Relaxed surfaces of PbSe (Fm-3m)

Miller indices refer to the conventional cell with roughly a = 6.1 Å. A slab's termination, or an adsorbate's site, needn't be the most stable one. Unless it was free, the lattice is the bulk crystal's, which may come from another functional.

A (100) slab (5 Pb and 5 Se atoms), relaxed in r2SCAN+rVV10:
10
Lattice="4.3414 0 0 0 4.3414 0 0 0 26.6992" pbc="T T F"
Pb 0 0 7.334
Se 2.171 2.171 7.285
Se 0 0 10.232
Pb 2.171 2.171 10.216
Pb 0 0 13.35
Se 2.171 2.171 13.35
Se 0 0 16.467
Pb 2.171 2.171 16.484
Pb 0 0 19.365
Se 2.171 2.171 19.414

A (110) slab (14 Pb and 14 Se atoms), relaxed in r2SCAN+rVV10:
28
Lattice="6.1396 0 0 0 8.6827 0 0 0 29.6148" pbc="T T F"
Se 3.07 0.004 7.341
Pb 0 0.017 7.458
Pb 3.07 2.027 9.349
Pb 3.07 6.648 9.335
Se 0 2.097 9.358
Se 0 6.577 9.353
Se 3.07 8.668 11.433
Pb 0 8.66 11.489
Pb 0 4.391 11.551
Se 3.07 4.358 11.653
Se 0 2.208 13.725
Pb 3.07 2.231 13.731
Pb 3.07 6.431 13.749
Se 0 6.468 13.683
Se 3.07 0.044 15.932
Pb 0 0.081 15.865
Pb 0 4.281 15.884
Se 3.07 4.304 15.889
Se 0 2.154 17.962
Pb 3.07 2.121 18.064
Pb 3.07 6.535 18.125
Se 0 6.526 18.182
Se 3.07 4.415 20.257
Pb 0 4.485 20.266
Pb 0 8.547 20.28
Se 3.07 8.618 20.262
Pb 3.07 6.495 22.157
Se 0 6.508 22.274

A (210) slab (11 Pb and 11 Se atoms), relaxed in r2SCAN+rVV10:
22
Lattice="6.1396 0 0 -3.0698 6.8643 0 0 0 28.1486" pbc="T T F"
Se 0 6.844 7.328
Pb 0 0.046 7.418
Pb 3.07 2.517 8.613
Se 0 2.63 8.556
Pb 0 5.472 9.833
Se 3.07 5.553 9.916
Pb 0 1.391 11.298
Se 3.07 1.373 11.279
Se 0 4.117 12.779
Pb 3.07 4.132 12.758
Se 0 0 14.074
Pb 3.07 0 14.074
Pb 0 2.732 15.391
Se 3.07 2.747 15.37
Se 0 5.491 16.87
Pb 3.07 5.473 16.851
Se 0 1.311 18.232
Pb 3.07 1.393 18.315
Pb 0 4.347 19.536
Se 3.07 4.234 19.592
Pb 3.07 6.818 20.73
Se 3.07 0.02 20.821

A (311) slab (16 Pb and 16 Se atoms), relaxed in r2SCAN+rVV10:
32
Lattice="7.5195 0 0 2.5065 8.3131 0 0 0 29.2293" pbc="T T F"
Pb 2.706 8.29 7.5
Se 2.442 1.462 8.206
Se 3.718 5.772 8.181
Pb 6.076 7.215 9.136
Pb 4.956 3.133 9.19
Se 6.281 0.435 9.928
Se 7.462 4.509 9.993
Pb 1.233 1.967 10.822
Pb 2.427 6.021 10.841
Se 3.799 3.415 11.767
Se 5.025 7.537 11.825
Pb 6.333 4.92 12.706
Pb 5.033 0.722 12.833
Se 8.797 6.441 13.694
Se 7.524 2.246 13.761
Pb 3.754 7.92 14.568
Pb 2.513 3.794 14.661
Se 3.755 1.155 15.469
Se 4.989 5.273 15.535
Pb 6.246 2.679 16.396
Pb 7.452 6.794 16.523
Se 8.761 4.176 17.404
Se 9.987 8.299 17.462
Pb 2.527 1.434 18.407
Pb 3.84 5.693 18.388
Se 6.324 7.205 19.236
Se 4.998 2.966 19.302
Pb 6.323 0.268 20.039
Pb 7.71 4.499 20.094
Se 1.318 1.939 21.023
Se 2.548 5.942 21.048
Pb 3.56 3.424 21.73
